Relaxed structures from a DFT study of an adlayer of CH3C on Si-terminated tetragonal WSi2(112)

They can include metastable forms and reference structures, such as a clean host or a free molecule. Learned potentials proposed many of the starting structures, and made any amorphous part.

A slab (C2H3Si60W24), relaxed in rev-vdW-DF2 with the first 48 atoms held:
89
Lattice="12.8777 0 0 -3.2607 9.6582 0 0 0 25" pbc="T T F"
Si 3.079 3.092 6
Si 9.518 3.092 6
Si -0.154 6.311 6
Si 6.285 6.311 6
Si 3.051 9.531 6
Si 9.49 9.531 6
Si 5.51 2.3 6.67
Si 11.949 2.3 6.67
Si 2.276 5.519 6.67
Si 8.715 5.519 6.67
Si -0.957 8.739 6.67
Si 5.482 8.739 6.67
W 1.479 1.485 7.322
W 7.918 1.485 7.322
W 4.685 4.705 7.322
W 11.124 4.705 7.322
W 1.451 7.924 7.322
W 7.89 7.924 7.322
Si 3.887 0.671 7.973
Si 10.326 0.671 7.973
Si 0.654 3.89 7.973
Si 7.093 3.89 7.973
Si 3.86 7.109 7.973
Si 10.299 7.109 7.973
Si 3.085 3.098 8.643
Si 9.524 3.098 8.643
Si -0.148 6.317 8.643
Si 6.29 6.317 8.643
Si 3.057 9.537 8.643
Si 9.496 9.537 8.643
W 5.493 2.283 9.294
W 11.932 2.283 9.294
W 2.26 5.503 9.294
W 8.699 5.503 9.294
W -0.973 8.722 9.294
W 5.465 8.722 9.294
Si 1.462 1.468 9.946
Si 7.901 1.468 9.946
Si 4.668 4.688 9.946
Si 11.107 4.688 9.946
Si 1.435 7.907 9.946
Si 7.874 7.907 9.946
Si 3.893 0.676 10.616
Si 10.332 0.676 10.616
Si 0.66 3.896 10.616
Si 7.099 3.896 10.616
Si 3.866 7.115 10.616
Si 10.304 7.115 10.616
W 3.094 3.096 11.324
W 9.512 3.086 11.266
W -0.161 6.311 11.267
W 6.279 6.309 11.275
W 3.053 9.525 11.288
W 9.488 9.533 11.272
Si 5.502 2.288 11.936
Si 11.944 2.291 11.883
Si 2.266 5.523 11.889
Si 8.709 5.521 11.879
Si -0.967 8.732 11.871
Si 5.481 8.725 11.883
Si 7.928 1.465 12.665
Si 4.702 4.725 12.702
Si 1.419 7.927 12.716
Si 1.431 1.463 12.762
Si 11.074 4.682 12.754
Si 7.866 7.903 12.772
W 3.913 0.685 13.204
W 10.35 0.704 13.184
W 0.659 3.934 13.179
W 7.132 3.915 13.174
W 3.881 7.146 13.187
W 10.326 7.132 13.176
Si 9.466 3.075 13.884
Si 2.946 3.19 13.887
Si -0.198 6.325 13.87
Si 6.269 6.298 13.892
Si 3.036 9.531 13.923
Si 9.457 9.543 13.89
Si 11.85 2.502 14.406
Si 8.722 5.595 14.393
Si 2.125 5.779 14.41
Si -1.003 8.816 14.366
Si 5.514 8.797 14.393
Si 5.759 2.234 14.48
C 3.964 2.122 14.985
H 2.427 1.593 16.442
C 3.505 1.822 16.404
H 4.043 0.95 16.809
H 3.694 2.677 17.074

A slab (C8H12Si60W24), relaxed in rev-vdW-DF2 with the first 48 atoms held:
104
Lattice="12.8777 0 0 -3.2607 9.6582 0 0 0 25" pbc="T T F"
Si 3.079 3.092 6
Si 9.518 3.092 6
Si -0.154 6.311 6
Si 6.285 6.311 6
Si 3.051 9.531 6
Si 9.49 9.531 6
Si 5.51 2.3 6.67
Si 11.949 2.3 6.67
Si 2.276 5.519 6.67
Si 8.715 5.519 6.67
Si -0.957 8.739 6.67
Si 5.482 8.739 6.67
W 1.479 1.485 7.322
W 7.918 1.485 7.322
W 4.685 4.705 7.322
W 11.124 4.705 7.322
W 1.451 7.924 7.322
W 7.89 7.924 7.322
Si 3.887 0.671 7.973
Si 10.326 0.671 7.973
Si 0.654 3.89 7.973
Si 7.093 3.89 7.973
Si 3.86 7.109 7.973
Si 10.299 7.109 7.973
Si 3.085 3.098 8.643
Si 9.524 3.098 8.643
Si -0.148 6.317 8.643
Si 6.29 6.317 8.643
Si 3.057 9.537 8.643
Si 9.496 9.537 8.643
W 5.493 2.283 9.294
W 11.932 2.283 9.294
W 2.26 5.503 9.294
W 8.699 5.503 9.294
W -0.973 8.722 9.294
W 5.465 8.722 9.294
Si 1.462 1.468 9.946
Si 7.901 1.468 9.946
Si 4.668 4.688 9.946
Si 11.107 4.688 9.946
Si 1.435 7.907 9.946
Si 7.874 7.907 9.946
Si 3.893 0.676 10.616
Si 10.332 0.676 10.616
Si 0.66 3.896 10.616
Si 7.099 3.896 10.616
Si 3.866 7.115 10.616
Si 10.304 7.115 10.616
W 3.084 3.097 11.32
W 9.514 3.092 11.271
W -0.153 6.317 11.282
W 6.288 6.303 11.335
W 3.06 9.526 11.312
W 9.5 9.538 11.323
Si 5.496 2.299 11.917
Si 11.938 2.311 11.888
Si 2.275 5.513 11.888
Si 8.701 5.499 11.939
Si -0.972 8.727 11.938
Si 5.471 8.73 11.947
Si 7.931 1.504 12.62
Si 11.106 4.72 12.626
Si 1.433 7.938 12.637
Si 1.455 1.487 12.693
Si 4.692 4.73 12.706
Si 7.898 7.915 12.672
W 3.889 0.697 13.197
W 10.333 0.741 13.165
W 0.639 3.95 13.183
W 7.133 3.864 13.201
W 3.868 7.125 13.224
W 10.315 7.111 13.196
Si 9.499 3.091 13.91
Si 2.898 3.206 13.871
Si -0.233 6.313 13.934
Si 2.926 9.64 13.879
Si 9.348 9.615 13.901
Si 6.228 6.479 13.974
Si 5.603 2.329 14.447
Si 11.838 2.487 14.404
Si 2.098 5.73 14.398
Si 8.915 5.409 14.495
Si -0.776 8.669 14.481
Si 5.7 8.764 14.53
C 3.861 2.171 15.019
C 7.134 5.246 15.002
C -2.552 8.527 15.015
C 3.914 8.593 14.999
H 2.31 1.608 16.438
C 3.381 1.874 16.427
H 5.554 4.691 16.395
C 6.634 4.92 16.399
H 8.757 7.942 16.411
H 2.354 8.081 16.436
C 9.826 8.212 16.414
C 3.43 8.325 16.414
H 7.157 4.04 16.811
H 10.382 7.361 16.843
H 3.938 1.028 16.862
H 3.971 7.474 16.862
H 3.516 2.743 17.094
H 6.79 5.761 17.098
H -2.926 9.071 17.096
H 3.589 9.201 17.067

A slab (C8H12Si60W24), relaxed in rev-vdW-DF2 with the first 48 atoms held:
104
Lattice="12.8777 0 0 -3.2607 9.6582 0 0 0 25" pbc="T T F"
Si 3.079 3.092 6
Si 9.518 3.092 6
Si -0.154 6.311 6
Si 6.285 6.311 6
Si 3.051 9.531 6
Si 9.49 9.531 6
Si 5.51 2.3 6.67
Si 11.949 2.3 6.67
Si 2.276 5.519 6.67
Si 8.715 5.519 6.67
Si -0.957 8.739 6.67
Si 5.482 8.739 6.67
W 1.479 1.485 7.322
W 7.918 1.485 7.322
W 4.685 4.705 7.322
W 11.124 4.705 7.322
W 1.451 7.924 7.322
W 7.89 7.924 7.322
Si 3.887 0.671 7.973
Si 10.326 0.671 7.973
Si 0.654 3.89 7.973
Si 7.093 3.89 7.973
Si 3.86 7.109 7.973
Si 10.299 7.109 7.973
Si 3.085 3.098 8.643
Si 9.524 3.098 8.643
Si -0.148 6.317 8.643
Si 6.29 6.317 8.643
Si 3.057 9.537 8.643
Si 9.496 9.537 8.643
W 5.493 2.283 9.294
W 11.932 2.283 9.294
W 2.26 5.503 9.294
W 8.699 5.503 9.294
W -0.973 8.722 9.294
W 5.465 8.722 9.294
Si 1.462 1.468 9.946
Si 7.901 1.468 9.946
Si 4.668 4.688 9.946
Si 11.107 4.688 9.946
Si 1.435 7.907 9.946
Si 7.874 7.907 9.946
Si 3.893 0.676 10.616
Si 10.332 0.676 10.616
Si 0.66 3.896 10.616
Si 7.099 3.896 10.616
Si 3.866 7.115 10.616
Si 10.304 7.115 10.616
W 3.068 3.105 11.32
W 9.511 3.09 11.273
W -0.152 6.314 11.294
W 6.293 6.301 11.339
W 3.064 9.528 11.304
W 9.501 9.536 11.317
Si 5.506 2.306 11.878
Si 11.936 2.307 11.881
Si 2.263 5.503 11.934
Si 8.708 5.491 11.938
Si -0.978 8.73 11.937
Si 5.478 8.736 11.943
Si 11.133 4.712 12.629
Si 1.438 7.928 12.604
Si 1.469 1.495 12.686
Si 7.921 1.501 12.659
Si 4.669 4.731 12.712
Si 7.906 7.911 12.67
W 3.898 0.694 13.172
W 10.332 0.735 13.166
W 0.646 3.922 13.216
W 7.125 3.873 13.211
W 3.862 7.138 13.2
W 10.328 7.105 13.2
Si 3.157 2.992 13.903
Si 9.486 3.096 13.91
Si 2.916 9.598 13.855
Si 9.354 9.622 13.885
Si -0.187 6.304 13.97
Si 6.189 6.455 13.976
Si 5.526 2.324 14.386
Si 11.808 2.468 14.383
Si 8.93 5.424 14.505
Si 2.173 5.73 14.474
Si -0.759 8.674 14.476
Si 5.672 8.75 14.507
C 2.056 3.956 15.007
C 7.146 5.257 14.999
C -2.541 8.553 15.002
C 3.891 8.585 15.01
H 1.459 2.402 16.412
C 1.719 3.474 16.407
H 5.588 4.665 16.402
C 6.666 4.908 16.399
H 8.784 7.973 16.419
C 9.852 8.247 16.408
C 3.411 8.337 16.427
H 2.337 8.084 16.456
H 0.854 4.026 16.812
H 7.202 4.028 16.793
H -2.462 7.403 16.839
H 3.964 7.502 16.889
H 2.566 3.62 17.1
H 6.823 5.743 17.105
H -2.896 9.113 17.081
H 3.559 9.227 17.064

A slab (C8H12Si60W24), relaxed in rev-vdW-DF2 with the first 48 atoms held:
104
Lattice="12.8777 0 0 -3.2607 9.6582 0 0 0 25" pbc="T T F"
Si 3.079 3.092 6
Si 9.518 3.092 6
Si -0.154 6.311 6
Si 6.285 6.311 6
Si 3.051 9.531 6
Si 9.49 9.531 6
Si 5.51 2.3 6.67
Si 11.949 2.3 6.67
Si 2.276 5.519 6.67
Si 8.715 5.519 6.67
Si -0.957 8.739 6.67
Si 5.482 8.739 6.67
W 1.479 1.485 7.322
W 7.918 1.485 7.322
W 4.685 4.705 7.322
W 11.124 4.705 7.322
W 1.451 7.924 7.322
W 7.89 7.924 7.322
Si 3.887 0.671 7.973
Si 10.326 0.671 7.973
Si 0.654 3.89 7.973
Si 7.093 3.89 7.973
Si 3.86 7.109 7.973
Si 10.299 7.109 7.973
Si 3.085 3.098 8.643
Si 9.524 3.098 8.643
Si -0.148 6.317 8.643
Si 6.29 6.317 8.643
Si 3.057 9.537 8.643
Si 9.496 9.537 8.643
W 5.493 2.283 9.294
W 11.932 2.283 9.294
W 2.26 5.503 9.294
W 8.699 5.503 9.294
W -0.973 8.722 9.294
W 5.465 8.722 9.294
Si 1.462 1.468 9.946
Si 7.901 1.468 9.946
Si 4.668 4.688 9.946
Si 11.107 4.688 9.946
Si 1.435 7.907 9.946
Si 7.874 7.907 9.946
Si 3.893 0.676 10.616
Si 10.332 0.676 10.616
Si 0.66 3.896 10.616
Si 7.099 3.896 10.616
Si 3.866 7.115 10.616
Si 10.304 7.115 10.616
W 3.091 3.09 11.327
W 9.53 3.09 11.327
W -0.148 6.314 11.313
W 6.291 6.314 11.313
W 3.048 9.534 11.283
W 9.487 9.534 11.283
Si 5.498 2.275 11.946
Si 11.937 2.275 11.946
Si 2.259 5.519 11.943
Si 8.698 5.519 11.943
Si -0.963 8.742 11.876
Si 5.476 8.742 11.876
Si 1.481 1.496 12.648
Si 7.919 1.496 12.648
Si 4.681 4.696 12.657
Si 11.12 4.695 12.658
Si 1.443 7.954 12.666
Si 7.882 7.954 12.666
W 3.906 0.661 13.215
W 10.345 0.661 13.215
W 0.663 3.903 13.195
W 7.101 3.903 13.194
W 3.856 7.173 13.16
W 10.294 7.173 13.16
Si -0.326 6.386 13.863
Si 6.113 6.386 13.863
Si 3.007 9.533 13.925
Si 9.446 9.533 13.925
Si 2.984 3.228 13.965
Si 9.422 3.228 13.965
Si -1.091 8.878 14.365
Si 5.348 8.879 14.366
Si -0.708 2.207 14.514
Si 5.731 2.206 14.514
Si 2.443 5.541 14.498
Si 8.881 5.541 14.498
C 3.95 2.055 15.011
C 10.388 2.055 15.011
C 0.665 5.376 15.005
C 7.103 5.375 15.005
H 2.385 1.491 16.421
H 8.824 1.489 16.421
C 3.463 1.725 16.413
C 9.902 1.726 16.413
H -0.874 4.778 16.428
H 5.563 4.775 16.424
C 0.187 5.081 16.415
C 6.623 5.078 16.414
H 3.994 0.846 16.818
H 10.435 0.849 16.82
H 0.773 4.261 16.864
H 7.209 4.258 16.862
H 3.628 2.567 17.109
H 10.064 2.569 17.108
H 0.291 5.963 17.071
H 6.726 5.959 17.07

A slab (C8H12Si60W24), relaxed in rev-vdW-DF2 with the first 48 atoms held:
104
Lattice="12.8777 0 0 -3.2607 9.6582 0 0 0 25" pbc="T T F"
Si 3.079 3.092 6
Si 9.518 3.092 6
Si -0.154 6.311 6
Si 6.285 6.311 6
Si 3.051 9.531 6
Si 9.49 9.531 6
Si 5.51 2.3 6.67
Si 11.949 2.3 6.67
Si 2.276 5.519 6.67
Si 8.715 5.519 6.67
Si -0.957 8.739 6.67
Si 5.482 8.739 6.67
W 1.479 1.485 7.322
W 7.918 1.485 7.322
W 4.685 4.705 7.322
W 11.124 4.705 7.322
W 1.451 7.924 7.322
W 7.89 7.924 7.322
Si 3.887 0.671 7.973
Si 10.326 0.671 7.973
Si 0.654 3.89 7.973
Si 7.093 3.89 7.973
Si 3.86 7.109 7.973
Si 10.299 7.109 7.973
Si 3.085 3.098 8.643
Si 9.524 3.098 8.643
Si -0.148 6.317 8.643
Si 6.29 6.317 8.643
Si 3.057 9.537 8.643
Si 9.496 9.537 8.643
W 5.493 2.283 9.294
W 11.932 2.283 9.294
W 2.26 5.503 9.294
W 8.699 5.503 9.294
W -0.973 8.722 9.294
W 5.465 8.722 9.294
Si 1.462 1.468 9.946
Si 7.901 1.468 9.946
Si 4.668 4.688 9.946
Si 11.107 4.688 9.946
Si 1.435 7.907 9.946
Si 7.874 7.907 9.946
Si 3.893 0.676 10.616
Si 10.332 0.676 10.616
Si 0.66 3.896 10.616
Si 7.099 3.896 10.616
Si 3.866 7.115 10.616
Si 10.304 7.115 10.616
W 3.097 3.09 11.315
W 9.529 3.092 11.323
W -0.166 6.324 11.319
W 6.285 6.315 11.317
W 3.05 9.532 11.284
W 9.489 9.529 11.293
Si 5.511 2.285 11.937
Si 11.931 2.278 11.942
Si 2.266 5.524 11.895
Si 8.695 5.526 11.936
Si -0.966 8.73 11.926
Si 5.478 8.734 11.887
Si 1.484 1.484 12.613
Si 7.926 1.495 12.651
Si 4.666 4.689 12.7
Si 11.13 4.697 12.663
Si 7.908 7.949 12.674
Si 1.428 7.956 12.674
W 3.909 0.689 13.195
W 10.355 0.658 13.218
W 0.675 3.889 13.168
W 7.104 3.909 13.195
W 3.842 7.17 13.168
W 10.309 7.156 13.187
Si 2.98 3.181 13.916
Si 9.431 3.235 13.947
Si -0.075 6.169 13.9
Si 6.114 6.428 13.871
Si 2.998 9.54 13.921
Si 9.491 9.525 13.955
Si 2.361 5.539 14.427
Si -1.035 8.921 14.436
Si 5.328 8.914 14.405
Si -0.698 2.218 14.51
Si 5.711 2.22 14.49
Si 8.846 5.541 14.467
C 3.938 2.063 15.023
C 10.392 2.072 14.997
C 7.081 5.381 15.004
C -1.152 7.16 15.004
H 8.841 1.52 16.427
C 3.453 1.772 16.431
C 9.917 1.764 16.408
H 5.545 4.78 16.428
C 6.607 5.08 16.414
C -1.44 6.711 16.425
H 2.374 1.542 16.452
H -1.684 5.636 16.472
H 10.457 0.898 16.827
H -2.297 7.265 16.845
H 3.987 0.905 16.857
H 7.192 4.256 16.857
H 3.621 2.631 17.104
H 10.078 2.621 17.087
H 6.715 5.959 17.073
H -0.573 6.885 17.086

A slab (C12H18Si60W24), relaxed in rev-vdW-DF2 with the first 48 atoms held:
114
Lattice="12.8777 0 0 -3.2607 9.6582 0 0 0 25" pbc="T T F"
Si 3.079 3.092 6
Si 9.518 3.092 6
Si -0.154 6.311 6
Si 6.285 6.311 6
Si 3.051 9.531 6
Si 9.49 9.531 6
Si 5.51 2.3 6.67
Si 11.949 2.3 6.67
Si 2.276 5.519 6.67
Si 8.715 5.519 6.67
Si -0.957 8.739 6.67
Si 5.482 8.739 6.67
W 1.479 1.485 7.322
W 7.918 1.485 7.322
W 4.685 4.705 7.322
W 11.124 4.705 7.322
W 1.451 7.924 7.322
W 7.89 7.924 7.322
Si 3.887 0.671 7.973
Si 10.326 0.671 7.973
Si 0.654 3.89 7.973
Si 7.093 3.89 7.973
Si 3.86 7.109 7.973
Si 10.299 7.109 7.973
Si 3.085 3.098 8.643
Si 9.524 3.098 8.643
Si -0.148 6.317 8.643
Si 6.29 6.317 8.643
Si 3.057 9.537 8.643
Si 9.496 9.537 8.643
W 5.493 2.283 9.294
W 11.932 2.283 9.294
W 2.26 5.503 9.294
W 8.699 5.503 9.294
W -0.973 8.722 9.294
W 5.465 8.722 9.294
Si 1.462 1.468 9.946
Si 7.901 1.468 9.946
Si 4.668 4.688 9.946
Si 11.107 4.688 9.946
Si 1.435 7.907 9.946
Si 7.874 7.907 9.946
Si 3.893 0.676 10.616
Si 10.332 0.676 10.616
Si 0.66 3.896 10.616
Si 7.099 3.896 10.616
Si 3.866 7.115 10.616
Si 10.304 7.115 10.616
W 3.087 3.096 11.309
W 9.526 3.096 11.309
W -0.146 6.316 11.309
W 6.293 6.316 11.309
W 3.06 9.535 11.309
W 9.499 9.535 11.309
Si 5.497 2.301 11.936
Si 11.936 2.3 11.936
Si 2.264 5.52 11.935
Si 8.703 5.52 11.935
Si -0.969 8.739 11.935
Si 5.47 8.739 11.935
Si 1.479 1.508 12.649
Si 7.918 1.508 12.649
Si 4.685 4.728 12.648
Si 11.124 4.728 12.649
Si 1.452 7.947 12.649
Si 7.891 7.948 12.649
W 3.893 0.695 13.197
W 10.332 0.694 13.197
W 0.659 3.914 13.197
W 7.098 3.914 13.197
W 3.865 7.133 13.197
W 10.304 7.133 13.197
Si 6.205 0.012 13.903
Si 12.645 0.013 13.904
Si 2.971 3.229 13.903
Si 9.41 3.23 13.903
Si 6.178 6.449 13.903
Si -0.261 6.451 13.903
Si 5.648 2.305 14.502
Si 12.085 2.305 14.502
Si 2.414 5.524 14.501
Si 8.854 5.525 14.501
Si -0.819 8.744 14.501
Si 5.619 8.744 14.501
C 3.888 2.103 15.017
C 10.325 2.102 15.017
C 0.654 5.322 15.017
C 7.093 5.323 15.017
C -2.579 8.542 15.016
C 3.859 8.541 15.016
H 2.298 1.555 16.398
H 8.734 1.554 16.396
C 3.372 1.813 16.413
C 9.807 1.811 16.412
H -0.937 4.773 16.396
H 5.504 4.774 16.398
C 0.136 5.032 16.412
C 6.577 5.033 16.413
H 2.268 7.994 16.396
H 8.709 7.995 16.399
C 3.341 8.251 16.411
C 9.782 8.253 16.412
H 3.912 0.964 16.867
H 10.347 0.962 16.865
H 0.677 4.183 16.867
H 7.118 4.185 16.868
H 3.881 7.401 16.864
H 10.323 7.404 16.865
H 3.495 2.683 17.082
H 9.93 2.681 17.083
H 0.257 5.903 17.082
H 6.699 5.904 17.082
H -2.972 9.124 17.082
H 3.465 9.12 17.082

A slab (C12H18Si60W24), relaxed in rev-vdW-DF2 with the first 48 atoms held:
114
Lattice="12.8777 0 0 -3.2607 9.6582 0 0 0 25" pbc="T T F"
Si 3.079 3.092 6
Si 9.518 3.092 6
Si -0.154 6.311 6
Si 6.285 6.311 6
Si 3.051 9.531 6
Si 9.49 9.531 6
Si 5.51 2.3 6.67
Si 11.949 2.3 6.67
Si 2.276 5.519 6.67
Si 8.715 5.519 6.67
Si -0.957 8.739 6.67
Si 5.482 8.739 6.67
W 1.479 1.485 7.322
W 7.918 1.485 7.322
W 4.685 4.705 7.322
W 11.124 4.705 7.322
W 1.451 7.924 7.322
W 7.89 7.924 7.322
Si 3.887 0.671 7.973
Si 10.326 0.671 7.973
Si 0.654 3.89 7.973
Si 7.093 3.89 7.973
Si 3.86 7.109 7.973
Si 10.299 7.109 7.973
Si 3.085 3.098 8.643
Si 9.524 3.098 8.643
Si -0.148 6.317 8.643
Si 6.29 6.317 8.643
Si 3.057 9.537 8.643
Si 9.496 9.537 8.643
W 5.493 2.283 9.294
W 11.932 2.283 9.294
W 2.26 5.503 9.294
W 8.699 5.503 9.294
W -0.973 8.722 9.294
W 5.465 8.722 9.294
Si 1.462 1.468 9.946
Si 7.901 1.468 9.946
Si 4.668 4.688 9.946
Si 11.107 4.688 9.946
Si 1.435 7.907 9.946
Si 7.874 7.907 9.946
Si 3.893 0.676 10.616
Si 10.332 0.676 10.616
Si 0.66 3.896 10.616
Si 7.099 3.896 10.616
Si 3.866 7.115 10.616
Si 10.304 7.115 10.616
W 3.101 3.092 11.292
W 9.528 3.097 11.315
W 6.284 6.304 11.307
W 3.062 9.526 11.315
W 9.484 9.547 11.266
W -0.158 6.327 11.405
Si 5.516 2.29 11.908
Si 11.935 2.295 11.931
Si 2.267 5.512 11.937
Si 8.694 5.523 11.935
Si -0.976 8.739 11.933
Si 5.478 8.741 11.927
Si 1.46 1.514 12.577
Si 7.947 1.498 12.646
Si 4.697 4.713 12.643
Si 7.892 7.945 12.628
Si 11.138 4.712 12.701
Si 1.422 7.947 12.705
W 3.902 0.716 13.184
W 10.358 0.692 13.184
W 0.688 3.858 13.187
W 7.123 3.877 13.203
W 3.878 7.13 13.192
W 10.233 7.193 13.183
Si 2.959 3.152 13.885
Si 9.477 3.271 13.931
Si 6.197 6.482 13.917
Si 9.418 9.512 13.945
Si 2.905 9.584 13.877
Si -0.209 6.338 14.085
Si 5.623 2.321 14.44
Si -1.125 9.076 14.418
Si -0.744 2.203 14.482
Si 2.502 5.486 14.459
Si 8.822 5.547 14.494
Si 5.66 8.746 14.474
C 10.361 2.071 15.004
C 7.06 5.288 15.002
C 3.907 8.567 15.019
C 3.917 2.115 15.052
C 0.812 5.2 15.077
C -1.335 7.381 15.069
H 8.762 1.534 16.38
C 9.843 1.758 16.395
H 5.478 4.696 16.37
C 6.547 4.975 16.394
H 2.336 8.009 16.422
C 3.409 8.27 16.421
H 2.365 1.615 16.497
C 3.446 1.833 16.463
C 0.472 4.754 16.486
C -1.818 7.115 16.482
H -0.576 4.425 16.572
H 10.742 6.069 16.627
H 10.18 7.746 16.709
H 10.358 0.879 16.82
H 1.102 3.899 16.785
H 7.1 4.132 16.843
H 3.975 0.963 16.89
H 3.959 7.42 16.861
H 9.996 2.603 17.091
H 3.632 2.695 17.129
H 6.647 5.841 17.073
H 3.543 9.136 17.092
H 0.632 5.559 17.224
H -1.042 7.341 17.233

A slab (C14H21Si60W24), relaxed in rev-vdW-DF2 with the first 48 atoms held:
119
Lattice="12.8777 0 0 -3.2607 9.6582 0 0 0 25" pbc="T T F"
Si 3.079 3.092 6
Si 9.518 3.092 6
Si -0.154 6.311 6
Si 6.285 6.311 6
Si 3.051 9.531 6
Si 9.49 9.531 6
Si 5.51 2.3 6.67
Si 11.949 2.3 6.67
Si 2.276 5.519 6.67
Si 8.715 5.519 6.67
Si -0.957 8.739 6.67
Si 5.482 8.739 6.67
W 1.479 1.485 7.322
W 7.918 1.485 7.322
W 4.685 4.705 7.322
W 11.124 4.705 7.322
W 1.451 7.924 7.322
W 7.89 7.924 7.322
Si 3.887 0.671 7.973
Si 10.326 0.671 7.973
Si 0.654 3.89 7.973
Si 7.093 3.89 7.973
Si 3.86 7.109 7.973
Si 10.299 7.109 7.973
Si 3.085 3.098 8.643
Si 9.524 3.098 8.643
Si -0.148 6.317 8.643
Si 6.29 6.317 8.643
Si 3.057 9.537 8.643
Si 9.496 9.537 8.643
W 5.493 2.283 9.294
W 11.932 2.283 9.294
W 2.26 5.503 9.294
W 8.699 5.503 9.294
W -0.973 8.722 9.294
W 5.465 8.722 9.294
Si 1.462 1.468 9.946
Si 7.901 1.468 9.946
Si 4.668 4.688 9.946
Si 11.107 4.688 9.946
Si 1.435 7.907 9.946
Si 7.874 7.907 9.946
Si 3.893 0.676 10.616
Si 10.332 0.676 10.616
Si 0.66 3.896 10.616
Si 7.099 3.896 10.616
Si 3.866 7.115 10.616
Si 10.304 7.115 10.616
W 3.11 3.1 11.298
W 9.537 3.096 11.299
W 6.275 6.291 11.305
W 3.056 9.524 11.329
W 9.485 9.537 11.279
W -0.168 6.342 11.387
Si 5.518 2.293 11.901
Si 2.263 5.524 11.911
Si 8.714 5.495 11.931
Si 11.952 2.275 11.963
Si 5.462 8.736 11.95
Si -1.01 8.755 11.97
Si 1.484 1.547 12.512
Si 7.861 7.9 12.525
Si 7.957 1.497 12.647
Si 4.708 4.718 12.649
Si 11.176 4.718 12.68
Si 1.388 7.962 12.728
W 3.87 0.741 13.209
W 10.357 0.684 13.181
W 0.696 3.878 13.153
W 7.16 3.858 13.206
W 3.867 7.111 13.206
W 10.222 7.154 13.211
Si 2.949 3.182 13.872
Si 9.546 3.184 13.875
Si 6.195 6.508 13.942
Si 2.884 9.573 13.894
Si -0.288 6.561 14.126
Si 9.065 9.18 14.185
Si 5.638 2.324 14.399
Si 2.322 5.552 14.398
Si -0.533 2.127 14.537
Si 8.781 5.523 14.486
Si 5.674 8.741 14.511
Si -1.221 9.446 14.652
C 10.54 2.121 15.013
C 0.61 5.243 15
C 7.032 5.263 15
C 3.901 8.552 15.02
C 3.947 2.227 15.058
C -1.345 7.675 15.119
C 0.451 0.642 15.342
H 8.82 1.801 16.326
C 9.921 1.874 16.382
H 5.433 4.687 16.352
C 0.363 4.78 16.428
C 6.506 4.945 16.386
H 2.335 7.975 16.426
C 3.407 8.242 16.423
C 3.583 2.041 16.518
H -0.641 4.334 16.537
H -1.996 6.106 16.497
C -1.883 7.202 16.464
H 2.499 1.936 16.668
H 1.095 4.006 16.719
H 9.993 7.617 16.666
H 10.279 0.929 16.822
H 7.041 4.088 16.831
C 0.271 0.61 16.884
H 4.072 1.145 16.938
H 3.963 7.394 16.858
H 10.166 2.685 17.093
H 3.915 2.907 17.117
H 6.615 5.804 17.074
H 3.537 9.106 17.099
H 12.203 0.136 17.194
H 0.441 5.602 17.16
H 0.272 1.63 17.302
H -1.221 7.501 17.297
H 1.081 0.062 17.386

A slab (C14H21Si60W24), relaxed in rev-vdW-DF2 with the first 48 atoms held:
119
Lattice="12.8777 0 0 -3.2607 9.6582 0 0 0 25" pbc="T T F"
Si 3.079 3.092 6
Si 9.518 3.092 6
Si -0.154 6.311 6
Si 6.285 6.311 6
Si 3.051 9.531 6
Si 9.49 9.531 6
Si 5.51 2.3 6.67
Si 11.949 2.3 6.67
Si 2.276 5.519 6.67
Si 8.715 5.519 6.67
Si -0.957 8.739 6.67
Si 5.482 8.739 6.67
W 1.479 1.485 7.322
W 7.918 1.485 7.322
W 4.685 4.705 7.322
W 11.124 4.705 7.322
W 1.451 7.924 7.322
W 7.89 7.924 7.322
Si 3.887 0.671 7.973
Si 10.326 0.671 7.973
Si 0.654 3.89 7.973
Si 7.093 3.89 7.973
Si 3.86 7.109 7.973
Si 10.299 7.109 7.973
Si 3.085 3.098 8.643
Si 9.524 3.098 8.643
Si -0.148 6.317 8.643
Si 6.29 6.317 8.643
Si 3.057 9.537 8.643
Si 9.496 9.537 8.643
W 5.493 2.283 9.294
W 11.932 2.283 9.294
W 2.26 5.503 9.294
W 8.699 5.503 9.294
W -0.973 8.722 9.294
W 5.465 8.722 9.294
Si 1.462 1.468 9.946
Si 7.901 1.468 9.946
Si 4.668 4.688 9.946
Si 11.107 4.688 9.946
Si 1.435 7.907 9.946
Si 7.874 7.907 9.946
Si 3.893 0.676 10.616
Si 10.332 0.676 10.616
Si 0.66 3.896 10.616
Si 7.099 3.896 10.616
Si 3.866 7.115 10.616
Si 10.304 7.115 10.616
W 3.11 3.1 11.297
W 9.537 3.096 11.3
W 6.275 6.291 11.305
W 3.056 9.525 11.329
W 9.486 9.537 11.279
W -0.168 6.342 11.387
Si 5.518 2.293 11.901
Si 2.263 5.524 11.911
Si 8.714 5.495 11.931
Si 11.952 2.275 11.963
Si 5.461 8.736 11.951
Si -1.01 8.755 11.97
Si 1.485 1.547 12.512
Si 7.861 7.901 12.526
Si 7.957 1.497 12.647
Si 4.708 4.718 12.649
Si 11.176 4.717 12.68
Si 1.388 7.962 12.728
W 3.871 0.741 13.209
W 10.357 0.684 13.181
W 0.696 3.878 13.152
W 7.161 3.858 13.206
W 3.867 7.11 13.206
W 10.222 7.153 13.211
Si 2.951 3.184 13.872
Si 9.546 3.185 13.875
Si 6.195 6.507 13.943
Si 2.885 9.573 13.891
Si -0.289 6.561 14.127
Si 9.066 9.181 14.185
Si 5.639 2.324 14.399
Si 2.32 5.553 14.399
Si -0.534 2.127 14.536
Si 8.78 5.524 14.485
Si 5.676 8.741 14.512
Si -1.221 9.447 14.652
C 10.54 2.121 15.013
C 0.607 5.242 15
C 7.031 5.263 15
C 3.902 8.554 15.019
C 3.946 2.226 15.056
C -1.345 7.677 15.119
C 0.451 0.644 15.343
H 8.821 1.8 16.327
C 9.922 1.872 16.382
H 5.435 4.679 16.352
C 0.358 4.779 16.427
C 6.507 4.943 16.386
H 2.333 7.982 16.423
C 3.404 8.251 16.422
C 3.58 2.04 16.516
H -0.646 4.333 16.535
H -1.996 6.109 16.499
C -1.883 7.204 16.464
H 2.495 1.946 16.665
H 1.089 4.004 16.72
H 9.992 7.619 16.665
H 10.28 0.925 16.819
H 7.047 4.089 16.832
C 0.271 0.61 16.884
H 4.059 1.136 16.933
H 3.96 7.405 16.863
H 10.168 2.68 17.095
H 3.921 2.9 17.119
H 6.612 5.802 17.073
H 3.531 9.118 17.094
H 12.204 0.135 17.195
H 0.436 5.6 17.161
H 0.269 1.631 17.302
H -1.221 7.505 17.297
H 1.082 0.064 17.387
